Relaxed structures from a DFT study of an adatom of Zr on free-standing monolayer 2H-MoS2

They can include metastable forms and reference structures, such as a clean host or a free molecule. Learned potentials proposed many of the starting structures, and made any amorphous part.

A slab (Mo36S72Zr, charge -2, net moment 6 μB), relaxed in r2SCAN+rVV10:
109
Lattice="19.0338 0 0 -9.5169 16.4837 0 0 0 19" pbc="T T F"
S 3.17 1.829 7.135
S 6.34 1.829 7.119
S 9.517 1.83 7.112
S 12.695 1.829 7.12
S 15.865 1.83 7.136
S -1.584 4.573 7.13
S 1.586 4.573 7.13
S 4.754 4.575 7.119
S 7.929 4.577 7.111
S 11.107 4.577 7.111
S 14.28 4.575 7.12
S -3.168 7.326 7.116
S 0 7.321 7.121
S 3.17 7.325 7.116
S 6.345 7.327 7.112
S 9.517 7.329 7.111
S 12.691 7.326 7.113
S -4.757 10.076 7.116
S -1.585 10.073 7.115
S 1.587 10.073 7.115
S 4.758 10.076 7.116
S 7.932 10.078 7.12
S 11.103 10.079 7.12
S -6.348 12.824 7.13
S -3.175 12.823 7.121
S 0 12.821 7.115
S 3.177 12.822 7.121
S 6.35 12.824 7.13
S 9.517 12.823 7.135
S -4.763 15.569 7.13
S -1.587 15.565 7.116
S 1.589 15.566 7.117
S 4.764 15.569 7.131
S 0 1.823 7.179
S -7.938 15.572 7.18
S 7.939 15.572 7.18
Mo 0.001 0.001 8.717
Mo 3.192 0.011 8.697
Mo 9.518 -0.001 8.667
Mo 15.843 0.012 8.697
Mo 4.762 2.749 8.68
Mo 7.933 2.746 8.666
Mo 11.102 2.746 8.666
Mo 14.273 2.749 8.681
Mo 1.607 2.758 8.696
Mo 17.428 2.758 8.697
Mo -3.173 5.5 8.675
Mo 0 5.497 8.684
Mo 3.174 5.5 8.674
Mo 6.345 5.496 8.666
Mo 9.518 5.494 8.662
Mo 12.69 5.496 8.666
Mo -4.757 8.242 8.667
Mo -1.584 8.244 8.671
Mo 1.585 8.244 8.671
Mo 4.758 8.242 8.667
Mo 7.93 8.241 8.666
Mo 11.105 8.241 8.666
Mo -6.339 10.985 8.675
Mo -3.169 10.989 8.671
Mo 0.001 10.989 8.669
Mo 3.17 10.989 8.671
Mo 6.341 10.985 8.675
Mo 9.517 10.985 8.681
Mo -4.755 13.735 8.684
Mo -1.584 13.734 8.671
Mo 1.586 13.733 8.671
Mo 4.757 13.734 8.685
Mo 7.932 13.713 8.697
Mo 11.102 13.713 8.697
Mo -3.166 16.482 8.674
Mo 3.168 16.481 8.675
S 6.355 1.833 10.227
S 9.517 1.832 10.219
S 12.681 1.832 10.227
S -1.595 4.599 10.242
S 1.597 4.599 10.242
S 4.764 4.586 10.227
S 7.932 4.579 10.217
S 11.103 4.579 10.217
S 14.27 4.586 10.227
S -3.171 7.333 10.225
S 0 7.333 10.228
S 3.173 7.332 10.225
S 6.346 7.325 10.219
S 9.517 7.325 10.217
S 12.689 7.325 10.22
S -4.753 10.07 10.225
S -1.584 10.074 10.225
S 1.586 10.074 10.225
S 4.753 10.07 10.225
S 7.928 10.064 10.227
S 11.107 10.065 10.227
S -6.331 12.802 10.242
S -3.165 12.817 10.228
S 0 12.819 10.225
S 3.167 12.816 10.228
S 6.333 12.802 10.242
S -4.736 15.566 10.242
S -1.58 15.564 10.225
S 1.582 15.565 10.225
S 4.737 15.566 10.242
S 3.188 1.84 10.256
S 15.847 1.84 10.257
S 9.517 12.803 10.257
S 0 1.912 10.365
S -7.86 15.528 10.365
S 7.862 15.527 10.365
Zr 0.001 0 11.889

A slab (Mo36S72Zr, charge -2, net moment 4 μB), relaxed in r2SCAN+rVV10:
109
Lattice="19.0338 0 0 -9.5169 16.4837 0 0 0 19" pbc="T T F"
S 7.928 4.571 7.243
S 6.338 7.324 7.242
S 9.52 7.326 7.24
S 3.159 1.816 7.316
S 6.341 1.816 7.269
S 9.52 1.818 7.267
S 12.702 1.823 7.317
S 1.567 4.575 7.315
S 4.747 4.571 7.264
S 11.109 4.572 7.258
S 14.288 4.578 7.307
S -3.161 7.304 7.306
S -0.009 7.305 7.307
S 3.158 7.329 7.268
S 12.701 7.327 7.263
S -4.751 10.077 7.278
S -1.584 10.07 7.288
S 1.583 10.078 7.281
S 4.749 10.081 7.264
S 7.929 10.079 7.255
S 11.112 10.079 7.262
S -6.356 12.84 7.305
S -3.173 12.824 7.289
S 0.01 12.826 7.289
S 3.19 12.842 7.302
S 6.344 12.833 7.313
S 9.525 12.827 7.304
S -4.78 15.57 7.307
S -1.584 15.562 7.283
S 1.613 15.573 7.304
S 15.874 1.826 7.443
S -1.588 4.511 7.407
S -7.991 15.6 7.406
S 4.827 15.611 7.404
S 7.934 15.572 7.43
S -0.027 1.816 7.468
Mo 4.772 2.744 8.831
Mo 7.933 2.748 8.808
Mo 11.085 2.751 8.828
Mo 3.177 5.506 8.831
Mo 6.348 5.495 8.797
Mo 9.51 5.495 8.795
Mo 12.677 5.505 8.826
Mo -4.758 8.244 8.832
Mo 1.583 8.247 8.835
Mo 4.76 8.242 8.806
Mo 7.929 8.234 8.793
Mo 11.103 8.241 8.802
Mo -6.342 10.986 8.831
Mo -3.168 10.991 8.837
Mo 0 10.993 8.838
Mo 3.172 10.991 8.834
Mo 6.339 10.969 8.824
Mo 9.522 10.97 8.824
Mo -1.582 13.733 8.839
Mo -3.169 16.477 8.837
Mo 0.002 16.48 8.836
Mo 3.189 0.004 8.894
Mo 12.676 0.009 8.89
Mo 1.653 2.787 8.894
Mo 14.224 2.794 8.892
Mo 0.014 5.505 8.894
Mo 15.837 5.5 8.89
Mo -1.582 8.249 8.853
Mo -4.75 13.736 8.853
Mo 1.591 13.739 8.853
Mo 4.761 13.722 8.886
Mo 7.95 13.667 8.887
Mo 11.096 13.709 8.887
Mo 15.934 0.027 8.989
Mo 17.421 2.706 9.026
Mo 9.457 16.476 9.018
S 6.35 7.321 10.349
S 9.511 7.322 10.347
S 3.243 1.845 10.429
S 6.365 1.836 10.376
S 9.5 1.838 10.376
S 12.62 1.852 10.422
S 1.635 4.633 10.43
S 4.782 4.592 10.368
S 7.929 4.585 10.351
S 11.076 4.594 10.368
S 14.217 4.637 10.431
S 3.188 7.341 10.375
S 12.672 7.339 10.371
S -3.182 7.352 10.41
S 0.008 7.357 10.415
S 7.93 10.041 10.365
S -4.758 10.073 10.385
S -1.585 10.084 10.396
S 1.589 10.076 10.388
S 4.757 10.054 10.374
S 11.107 10.05 10.37
S 6.33 12.749 10.417
S 9.54 12.739 10.428
S -6.327 12.798 10.409
S -3.162 12.815 10.396
S -0.001 12.819 10.396
S 3.159 12.804 10.412
S -4.729 15.558 10.416
S -1.583 15.567 10.391
S 1.565 15.562 10.415
S -1.589 4.631 10.472
S -7.893 15.539 10.468
S 4.746 15.559 10.453
S 0.187 1.94 10.668
S 15.648 1.987 10.695
S 7.949 15.307 10.676
Zr 17.418 0.896 11.76

A slab (Mo36S72Zr, charge -2, net moment 4 μB), relaxed in HSE06:
109
Lattice="18.902 0 0 -9.451 16.3696 0 0 0 19" pbc="T T F"
S 0.001 1.81 7.141
S 3.146 1.814 7.132
S 6.299 1.816 7.122
S 9.455 1.818 7.122
S 12.606 1.813 7.129
S 15.755 1.811 7.14
S -1.576 4.54 7.131
S 1.574 4.543 7.127
S 4.726 4.548 7.123
S 7.876 4.549 7.122
S 11.028 4.546 7.123
S 14.18 4.546 7.126
S -3.151 7.273 7.126
S 0.001 7.275 7.126
S 3.15 7.276 7.126
S 6.304 7.279 7.13
S 9.45 7.282 7.131
S 12.6 7.279 7.127
S -4.731 10.008 7.132
S -1.577 10.004 7.126
S 1.58 10.004 7.131
S 4.73 10.006 7.14
S 7.875 10.008 7.148
S 11.019 10.01 7.14
S -6.309 12.734 7.142
S -3.153 12.73 7.127
S 0.003 12.731 7.126
S 3.155 12.733 7.139
S -7.878 15.459 7.149
S -4.73 15.459 7.13
S -1.576 15.459 7.123
S 1.583 15.457 7.13
S 4.732 15.456 7.147
S 6.304 12.73 7.177
S 9.44 12.742 7.189
S 7.878 15.45 7.184
Mo 0.021 0.006 8.701
Mo 3.155 0 8.685
Mo 6.302 -0.001 8.669
Mo 9.451 -0.001 8.668
Mo 12.601 0.001 8.683
Mo 15.738 0.009 8.699
Mo -1.572 2.728 8.686
Mo 1.576 2.731 8.677
Mo 4.727 2.729 8.669
Mo 7.877 2.728 8.665
Mo 11.028 2.728 8.668
Mo 14.175 2.732 8.676
Mo -3.15 5.456 8.671
Mo -0.001 5.456 8.672
Mo 3.15 5.456 8.669
Mo 6.301 5.456 8.668
Mo 9.453 5.455 8.668
Mo 12.602 5.456 8.669
Mo -4.724 8.185 8.672
Mo -1.575 8.184 8.67
Mo 1.575 8.183 8.671
Mo 4.723 8.179 8.676
Mo 7.875 8.182 8.683
Mo 11.029 8.183 8.676
Mo -3.15 10.912 8.672
Mo -0.001 10.911 8.671
Mo 3.149 10.913 8.684
Mo 6.301 10.893 8.698
Mo 9.449 10.895 8.701
Mo 12.6 10.911 8.687
Mo -4.721 13.641 8.677
Mo -1.575 13.64 8.669
Mo 1.571 13.639 8.675
Mo 4.712 13.646 8.698
Mo 7.86 13.64 8.709
Mo -7.857 13.657 8.7
S 0.011 1.836 10.236
S 3.156 1.826 10.221
S 6.303 1.818 10.211
S 9.452 1.82 10.21
S 12.596 1.825 10.22
S 15.743 1.837 10.234
S 4.728 4.547 10.213
S 7.876 4.545 10.21
S 11.027 4.545 10.212
S -1.576 4.553 10.221
S 1.576 4.551 10.218
S 14.177 4.553 10.217
S -3.149 7.274 10.216
S 0 7.276 10.216
S 3.145 7.271 10.218
S 6.298 7.265 10.221
S 9.455 7.268 10.22
S 12.604 7.272 10.217
S -4.72 10.001 10.221
S -1.577 10.002 10.216
S 1.57 9.999 10.22
S 4.714 9.985 10.232
S 7.874 9.987 10.248
S 11.036 9.986 10.236
S -6.28 12.731 10.235
S -3.145 12.728 10.218
S -0.004 12.73 10.217
S 3.129 12.73 10.233
S -4.714 15.462 10.222
S -1.575 15.46 10.212
S 1.568 15.46 10.219
S 4.714 15.466 10.246
S 6.234 12.692 10.345
S -7.858 15.468 10.251
S 9.529 12.687 10.373
S 7.874 15.546 10.365
Zr 7.88 13.642 11.878

A slab (Mo36S72Zr), relaxed in r2SCAN+rVV10:
109
Lattice="19.0338 0 0 -9.5169 16.4837 0 0 0 19" pbc="T T F"
S 15.873 1.825 6.643
S 0.024 1.825 6.706
S 9.525 1.834 6.741
S 12.714 1.844 6.703
S 14.277 4.55 6.704
S -1.575 4.633 6.671
S 1.598 4.585 6.745
S 11.112 4.574 6.741
S -3.175 7.342 6.727
S 0.009 7.339 6.744
S 12.691 7.317 6.742
S -4.765 10.078 6.747
S -1.588 10.08 6.746
S -3.18 12.825 6.749
S -0.007 12.819 6.746
S 3.166 12.806 6.745
S 6.345 12.807 6.746
S 4.718 15.531 6.671
S -7.932 15.568 6.741
S -1.594 15.57 6.746
S 1.571 15.561 6.727
S 7.947 15.55 6.706
S 3.174 1.845 6.752
S 6.349 1.836 6.756
S 4.766 4.582 6.76
S 7.938 4.578 6.757
S 3.178 7.328 6.76
S 6.351 7.322 6.763
S 9.521 7.32 6.757
S 1.587 10.073 6.756
S 4.759 10.067 6.76
S 7.932 10.065 6.76
S 11.101 10.067 6.756
S -6.353 12.822 6.752
S 9.506 12.812 6.752
S -4.764 15.574 6.752
Mo 14.354 2.701 8.242
Mo -1.612 2.805 8.169
Mo 6.28 16.478 8.17
Mo 3.163 0.007 8.304
Mo 6.343 0.003 8.307
Mo 9.519 0.001 8.294
Mo 12.702 0 8.257
Mo 19.02 0.008 8.269
Mo 4.762 2.75 8.314
Mo 7.944 2.745 8.308
Mo 11.133 2.74 8.284
Mo 1.582 2.765 8.298
Mo -3.166 5.483 8.256
Mo -0.006 5.497 8.286
Mo 3.175 5.497 8.313
Mo 6.353 5.491 8.317
Mo 9.531 5.486 8.308
Mo 12.711 5.472 8.285
Mo -4.758 8.239 8.294
Mo -1.587 8.243 8.295
Mo 1.586 8.243 8.312
Mo 4.762 8.239 8.318
Mo 7.937 8.235 8.318
Mo 11.112 8.23 8.309
Mo -3.177 10.991 8.303
Mo -0.003 10.991 8.306
Mo 3.171 10.989 8.312
Mo 6.343 10.985 8.313
Mo 9.516 10.984 8.314
Mo 12.686 10.989 8.308
Mo -4.766 13.741 8.306
Mo -1.59 13.739 8.303
Mo 1.585 13.736 8.295
Mo 4.753 13.74 8.287
Mo 7.913 13.731 8.299
Mo 11.091 13.74 8.304
S 12.774 1.817 9.813
S -0.063 1.854 9.831
S -1.634 4.537 9.823
S 14.331 4.51 9.813
S -3.175 7.305 9.834
S -7.955 15.582 9.844
S 1.602 15.58 9.834
S 4.77 15.631 9.824
S 7.879 15.612 9.832
S 3.163 1.839 9.858
S 6.355 1.832 9.865
S 9.549 1.828 9.852
S 1.575 4.59 9.855
S 4.762 4.579 9.871
S 7.948 4.572 9.868
S 11.134 4.561 9.851
S -0.012 7.317 9.856
S 3.171 7.327 9.871
S 6.351 7.322 9.874
S 9.531 7.314 9.868
S 12.708 7.299 9.852
S -4.759 10.067 9.857
S -1.592 10.07 9.857
S 1.581 10.076 9.866
S 4.757 10.073 9.871
S 7.932 10.07 9.872
S 11.108 10.064 9.865
S -6.354 12.825 9.861
S -3.177 12.823 9.859
S 0 12.827 9.857
S 3.174 12.835 9.856
S 6.329 12.824 9.855
S 9.505 12.824 9.859
S -4.767 15.574 9.861
S -1.582 15.571 9.857
Zr 16.463 1.485 10.583
S 15.288 2.145 12.357

A slab (Mo36S72Zr, charge +2, net moment 2 μB), relaxed in HSE06:
109
Lattice="18.902 0 0 -9.451 16.3696 0 0 0 19" pbc="T T F"
S 0.003 1.81 7.123
S 3.151 1.814 7.11
S 6.3 1.818 7.097
S 9.449 1.818 7.097
S 12.598 1.814 7.11
S 15.746 1.81 7.123
S -1.576 4.537 7.104
S 1.577 4.543 7.101
S 4.727 4.545 7.098
S 7.874 4.545 7.097
S 11.022 4.544 7.098
S 14.172 4.543 7.1
S -3.154 7.273 7.096
S 0.001 7.273 7.096
S 3.154 7.274 7.101
S 6.304 7.275 7.11
S 9.445 7.275 7.11
S 12.595 7.274 7.1
S -4.734 10.007 7.104
S -1.576 10.005 7.096
S 1.582 10.007 7.105
S 4.734 10.003 7.124
S 7.875 10.001 7.132
S 11.016 10.003 7.123
S -6.306 12.738 7.124
S -3.153 12.735 7.101
S 0.001 12.735 7.101
S 3.154 12.739 7.124
S -7.875 15.46 7.132
S -4.729 15.463 7.11
S -1.576 15.462 7.098
S 1.576 15.463 7.11
S 4.722 15.46 7.132
S 6.3 12.731 7.162
S 9.45 12.731 7.161
S 7.875 15.46 7.161
Mo 7.874 2.727 8.646
Mo 0.001 5.455 8.647
Mo 3.152 5.454 8.648
Mo 12.597 5.454 8.648
Mo 15.749 5.455 8.647
Mo -1.576 8.184 8.643
Mo 1.575 8.183 8.648
Mo 14.174 8.182 8.647
Mo -3.151 10.913 8.648
Mo -0.001 10.913 8.648
Mo -1.576 13.643 8.648
Mo 0.02 0.008 8.693
Mo 3.158 0.004 8.672
Mo 6.303 0.002 8.651
Mo 9.446 0.002 8.651
Mo 12.591 0.004 8.672
Mo 15.729 0.008 8.693
Mo 1.581 2.732 8.66
Mo 4.729 2.729 8.651
Mo 11.02 2.728 8.65
Mo 14.168 2.732 8.66
Mo 17.326 2.727 8.665
Mo 6.301 5.451 8.651
Mo 9.448 5.451 8.651
Mo 4.724 8.176 8.66
Mo 7.875 8.174 8.672
Mo 11.026 8.175 8.66
Mo 3.15 10.913 8.666
Mo 6.303 10.89 8.694
Mo 9.447 10.89 8.694
Mo 12.6 10.912 8.666
Mo -4.719 13.644 8.66
Mo 1.567 13.644 8.66
Mo 7.875 13.641 8.703
Mo -7.859 13.655 8.694
Mo 4.707 13.655 8.694
S 0.012 1.848 10.219
S 3.163 1.832 10.209
S 6.305 1.821 10.199
S 9.444 1.821 10.199
S 12.586 1.832 10.209
S 15.737 1.848 10.219
S 4.726 4.545 10.198
S 7.875 4.54 10.199
S 11.023 4.545 10.198
S -1.576 4.556 10.2
S 1.578 4.556 10.2
S 14.171 4.556 10.2
S -3.15 7.275 10.193
S -0.003 7.275 10.193
S 3.143 7.267 10.2
S 6.294 7.256 10.209
S 9.455 7.255 10.209
S 12.607 7.266 10.2
S -4.718 9.997 10.201
S -1.576 10 10.193
S 1.566 9.998 10.201
S 4.706 9.977 10.22
S 7.875 9.971 10.238
S 11.044 9.976 10.219
S -6.269 12.728 10.219
S -3.141 12.729 10.2
S -0.011 12.729 10.2
S 3.117 12.728 10.22
S 6.263 12.71 10.242
S 9.488 12.709 10.242
S -7.849 15.475 10.238
S -4.707 15.464 10.209
S -1.576 15.461 10.199
S 1.555 15.464 10.209
S 4.697 15.476 10.238
S 7.875 15.503 10.241
Zr 7.876 13.642 11.904

A slab (Mo36S72Zr, charge +1, net moment 3 μB), relaxed in HSE06:
109
Lattice="18.902 0 0 -9.451 16.3696 0 0 0 19" pbc="T T F"
S 3.15 1.817 7.149
S 6.297 1.822 7.135
S 9.446 1.823 7.129
S 12.597 1.821 7.135
S 15.75 1.819 7.146
S -1.573 4.541 7.139
S 1.577 4.546 7.14
S 4.726 4.549 7.14
S 14.175 4.549 7.132
S 7.873 4.552 7.136
S 11.021 4.551 7.132
S -3.151 7.275 7.131
S 0.002 7.274 7.134
S 3.153 7.275 7.14
S 9.445 7.281 7.148
S 12.598 7.278 7.135
S -4.731 10.007 7.138
S -1.575 10.004 7.13
S 1.581 10.005 7.138
S -3.153 12.734 7.133
S -0.002 12.734 7.13
S 3.147 12.734 7.144
S -4.731 15.465 7.145
S -1.579 15.464 7.13
S 1.572 15.465 7.133
S 4.721 15.465 7.144
S 0.005 1.813 7.157
S 6.304 7.28 7.15
S 4.733 10.003 7.157
S 7.877 10.005 7.172
S 11.019 10.008 7.158
S -6.306 12.737 7.155
S 6.3 12.729 7.185
S 9.448 12.735 7.202
S -7.874 15.463 7.169
S 7.88 15.46 7.187
Mo 0.023 0.008 8.723
Mo 3.157 0.005 8.708
Mo 6.302 0.004 8.684
Mo 9.446 0.005 8.678
Mo 12.592 0.006 8.69
Mo 15.725 0.011 8.704
Mo -1.576 2.729 8.696
Mo 1.579 2.736 8.697
Mo 4.728 2.731 8.689
Mo 7.874 2.731 8.681
Mo 11.021 2.732 8.679
Mo 14.17 2.735 8.685
Mo -3.151 5.457 8.681
Mo 0.001 5.458 8.685
Mo 3.15 5.457 8.688
Mo 6.3 5.456 8.69
Mo 9.449 5.456 8.686
Mo 12.6 5.457 8.68
Mo -4.724 8.184 8.682
Mo -1.575 8.185 8.679
Mo 1.575 8.185 8.685
Mo 4.721 8.179 8.697
Mo 7.875 8.18 8.711
Mo 11.029 8.179 8.694
Mo -6.296 10.912 8.701
Mo -3.148 10.914 8.681
Mo -0.001 10.915 8.68
Mo 3.148 10.914 8.695
Mo 6.302 10.892 8.724
Mo 9.457 10.895 8.733
Mo -7.853 13.65 8.728
Mo -4.717 13.643 8.692
Mo -1.576 13.644 8.678
Mo 1.565 13.645 8.683
Mo 7.873 13.638 8.721
Mo 4.701 13.659 8.702
S 3.16 1.832 10.246
S 6.305 1.821 10.233
S 9.448 1.822 10.228
S 12.59 1.83 10.232
S 15.736 1.84 10.242
S 4.726 4.548 10.237
S 7.877 4.543 10.234
S 11.026 4.546 10.23
S -1.578 4.555 10.235
S 1.575 4.557 10.239
S 14.173 4.554 10.23
S -3.148 7.276 10.228
S -0.003 7.278 10.231
S 3.141 7.271 10.239
S 6.294 7.263 10.247
S 9.458 7.262 10.245
S 12.609 7.269 10.233
S -4.713 9.998 10.235
S -1.574 10.003 10.227
S 1.566 10.003 10.234
S -3.14 12.73 10.231
S -0.008 12.733 10.228
S 3.122 12.736 10.241
S -4.709 15.463 10.242
S -1.574 15.462 10.228
S 1.56 15.466 10.231
S 0.008 1.843 10.252
S 4.706 9.985 10.252
S 7.875 9.983 10.273
S 11.051 9.977 10.256
S -6.264 12.727 10.254
S 6.253 12.729 10.268
S -7.853 15.472 10.271
S 4.7 15.474 10.25
S 7.858 15.495 10.266
S 9.576 12.664 10.387
Zr 7.884 13.623 11.871

A slab (Mo36S72Zr), relaxed in HSE06:
109
Lattice="18.902 0 0 -9.451 16.3696 0 0 0 19" pbc="T T F"
S 15.776 1.804 6.611
S -1.549 4.593 6.637
S 4.698 15.414 6.637
S 0.034 1.807 6.677
S 3.163 1.826 6.721
S 6.318 1.817 6.724
S 9.474 1.816 6.711
S 12.642 1.826 6.672
S 1.601 4.545 6.713
S 4.747 4.542 6.728
S 7.897 4.538 6.726
S 11.048 4.534 6.712
S 14.19 4.508 6.672
S -3.141 7.286 6.689
S 0.022 7.281 6.706
S 3.17 7.269 6.724
S 6.321 7.263 6.73
S 9.469 7.26 6.726
S 12.615 7.256 6.71
S -4.721 10.002 6.712
S -1.566 10.004 6.708
S 1.588 9.995 6.717
S 4.74 9.989 6.724
S 7.891 9.987 6.727
S 11.036 9.989 6.724
S -6.298 12.727 6.719
S -3.148 12.73 6.714
S 0.004 12.723 6.708
S 3.156 12.709 6.706
S 6.315 12.709 6.712
S 9.451 12.716 6.721
S 1.57 15.446 6.69
S 7.904 15.435 6.676
S -7.869 15.456 6.711
S -4.72 15.46 6.719
S -1.572 15.456 6.712
Mo -1.593 2.783 8.132
Mo 6.246 16.355 8.131
Mo 18.896 0.002 8.232
Mo 11.071 2.713 8.247
Mo 14.271 2.675 8.2
Mo -3.129 5.442 8.211
Mo 12.636 5.425 8.247
Mo 0.009 5.454 8.243
Mo -1.563 8.18 8.248
Mo 1.585 13.632 8.248
Mo 4.732 13.634 8.242
Mo 3.174 16.358 8.212
Mo 3.152 0.001 8.264
Mo 1.583 2.74 8.259
Mo 4.741 2.724 8.274
Mo 7.903 2.719 8.269
Mo 6.322 5.446 8.277
Mo 9.479 5.44 8.27
Mo 3.166 5.453 8.271
Mo -4.712 8.175 8.251
Mo 1.588 8.179 8.266
Mo 4.742 8.174 8.275
Mo 7.895 8.17 8.277
Mo 11.047 8.165 8.269
Mo -6.293 10.906 8.266
Mo -3.143 10.908 8.258
Mo 0.009 10.908 8.259
Mo 3.161 10.904 8.266
Mo 6.312 10.9 8.271
Mo 9.463 10.9 8.273
Mo -4.722 13.639 8.264
Mo -1.568 13.637 8.258
Mo 7.869 13.628 8.259
Mo 11.026 13.639 8.264
Mo -3.141 16.365 8.266
Mo 0.015 16.362 8.251
S -0.054 1.838 9.783
S 3.153 1.82 9.811
S 6.323 1.811 9.817
S 9.496 1.806 9.804
S 12.704 1.79 9.764
S -1.608 4.51 9.774
S 4.742 4.54 9.823
S 7.905 4.532 9.821
S 11.07 4.521 9.806
S 14.252 4.473 9.764
S 1.577 4.555 9.805
S 12.634 7.242 9.803
S -3.139 7.25 9.781
S 0.001 7.263 9.802
S 3.161 7.271 9.819
S 6.319 7.264 9.825
S 9.478 7.257 9.82
S -4.713 9.991 9.806
S -1.568 9.994 9.803
S 1.581 9.999 9.812
S 4.735 9.996 9.819
S 7.889 9.992 9.822
S 11.044 9.987 9.816
S -6.298 12.729 9.812
S -3.142 12.727 9.807
S 0.012 12.73 9.803
S 3.162 12.736 9.802
S 6.294 12.726 9.805
S 9.451 12.727 9.81
S -7.889 15.467 9.797
S -4.722 15.458 9.812
S -1.558 15.455 9.806
S 1.602 15.462 9.782
S 4.742 15.505 9.773
S 7.832 15.496 9.783
Zr 16.355 1.469 10.563
S 15.269 2.087 12.389

A slab (Mo36S72Zr, charge -1, net moment 1 μB), relaxed in HSE06:
109
Lattice="18.902 0 0 -9.451 16.3696 0 0 0 19" pbc="T T F"
S 6.296 1.808 7.307
S 9.457 1.808 7.309
S 4.718 4.542 7.301
S 7.877 4.541 7.288
S 11.035 4.542 7.303
S -3.143 7.253 7.339
S -0.008 7.254 7.337
S 3.139 7.277 7.307
S 6.297 7.278 7.288
S 9.456 7.278 7.289
S 12.614 7.276 7.309
S -4.721 10.006 7.319
S -1.575 9.997 7.325
S 1.571 10.006 7.318
S 4.719 10.014 7.308
S 7.876 10.013 7.302
S 11.033 10.013 7.309
S -6.315 12.749 7.338
S -3.156 12.735 7.325
S 0.006 12.735 7.325
S 3.165 12.75 7.338
S -4.748 15.463 7.337
S -1.575 15.455 7.319
S 1.599 15.464 7.339
S -0.004 1.816 7.45
S 3.136 1.81 7.354
S 12.619 1.811 7.359
S -1.577 4.469 7.43
S 1.561 4.538 7.354
S 14.192 4.536 7.359
S 9.45 12.75 7.357
S 6.303 12.751 7.358
S -7.944 15.497 7.429
S 4.793 15.499 7.432
S 15.759 1.813 7.459
S 7.874 15.468 7.456
Mo 7.876 2.726 8.843
Mo 6.303 5.458 8.835
Mo 9.449 5.458 8.836
Mo 4.724 8.185 8.843
Mo 7.876 8.182 8.836
Mo 11.028 8.185 8.844
Mo 3.163 0.008 8.912
Mo 12.588 0.008 8.916
Mo 4.74 2.733 8.864
Mo 11.012 2.733 8.866
Mo 1.622 2.755 8.935
Mo 14.131 2.755 8.942
Mo 0.014 5.463 8.912
Mo 3.162 5.466 8.864
Mo 12.59 5.466 8.867
Mo 15.737 5.464 8.915
Mo -4.722 8.188 8.869
Mo -1.575 8.184 8.882
Mo 1.572 8.188 8.867
Mo -6.296 10.914 8.868
Mo -3.149 10.913 8.869
Mo -0.001 10.913 8.868
Mo 3.146 10.914 8.868
Mo 6.298 10.898 8.866
Mo 9.454 10.898 8.866
Mo -4.726 13.642 8.881
Mo -1.575 13.64 8.869
Mo 1.576 13.642 8.882
Mo 4.726 13.625 8.915
Mo 7.877 13.588 8.94
Mo 11.025 13.625 8.914
Mo -3.149 16.365 8.867
Mo -0.001 16.365 8.868
Mo 15.829 0.043 9.004
Mo 18.826 0.049 8.998
Mo 17.332 2.638 8.999
S 3.22 1.829 10.45
S 6.318 1.823 10.403
S 9.433 1.823 10.404
S 1.619 4.602 10.45
S 4.748 4.56 10.401
S 7.876 4.551 10.382
S 11.003 4.561 10.403
S -3.155 7.297 10.439
S 0.005 7.295 10.437
S 3.163 7.288 10.403
S 6.304 7.273 10.382
S 9.447 7.273 10.383
S 12.589 7.288 10.405
S -4.724 10.004 10.416
S -1.575 10.009 10.419
S 1.574 10.004 10.415
S 4.721 9.986 10.403
S 7.876 9.976 10.402
S 11.031 9.986 10.404
S -6.284 12.717 10.438
S -3.145 12.729 10.419
S -0.005 12.729 10.419
S 3.134 12.716 10.439
S -4.705 15.454 10.437
S -1.576 15.458 10.415
S 1.554 15.453 10.439
S 12.53 1.83 10.454
S -1.573 4.552 10.46
S 14.132 4.604 10.454
S 6.275 12.665 10.453
S 9.478 12.665 10.453
S -7.871 15.459 10.46
S 4.72 15.456 10.464
S 0.24 1.958 10.754
S 15.497 1.963 10.78
S 7.873 15.172 10.773
Zr 17.321 0.908 11.712
